Relaxed crystal structures

K3AgCr2O8 (P-3m1), relaxed in r2SCAN+rVV10:
{"group": "P-3m1", "cell": {"a": 5.753, "c": 7.475}, "sites": [["K", "1a", 0, 0, 0], ["K", "2d", "1/3", "2/3", 0.3451], ["Ag", "1b", 0, 0, 0.5], ["Cr", "2d", "1/3", "2/3", 0.7846], ["O", "2d", "1/3", "2/3", 1.0012], ["O", "6i", 0.1784, 0.8216, 0.7057]]}

KCr4O8 (I4/m), relaxed in r2SCAN+rVV10:
{"group": "I4/m", "cell": {"a": 9.706, "c": 2.931}, "sites": [["K", "2a", 0, 0, 0], ["Cr", "8h", 0.1523, 0.336, 0], ["O", "8h", 0.04, 0.6627, 0], ["O", "8h", 0.2984, 0.6535, 0]]}

KAgO2 (Pmmm), relaxed in r2SCAN+rVV10:
{"group": "Pmmm", "cell": {"a": 2.974, "b": 3.502, "c": 5.844}, "sites": [["Ag", "1a", 0, 0, 0], ["K", "1g", 0, 0.5, 0.5], ["O", "2s", 0.5, 0, 0.23]]}

KCr3O8 (C2/m), relaxed in r2SCAN+rVV10:
{"group": "C2/m", "cell": {"a": 8.401, "b": 5.435, "c": 7.533, "beta": 96.11}, "sites": [["K", "2c", 0, 0, 0.5], ["Cr", "2a", 0, 0, 0], ["Cr", "4i", 0.3794, 0, 0.2052], ["O", "4i", 0.2295, 0, 0.0474], ["O", "4i", 0.32, 0, 0.3995], ["O", "8j", 0.4897, 0.252, 0.1839]]}

KAgO2 (Imma), relaxed in r2SCAN+rVV10:
{"group": "Imma", "cell": {"a": 5.69, "b": 11.64, "c": 3.319}, "sites": [["Ag", "4a", 0, 0, 0], ["K", "4e", 0, 0.25, 0.6945], ["O", "8g", 0.25, 0.101, 0.25]]}

KAgO2 (C2/m), relaxed in r2SCAN+rVV10:
{"group": "C2/m", "cell": {"a": 14.133, "b": 2.998, "c": 6.821, "beta": 120.64}, "sites": [["Ag", "4i", 0.1284, 0, 0.0005], ["K", "4i", 0.1148, 0, 0.4801], ["O", "4i", 0.1713, 0.5, 0.2248], ["O", "4i", 0.0815, 0.5, 0.7734]]}
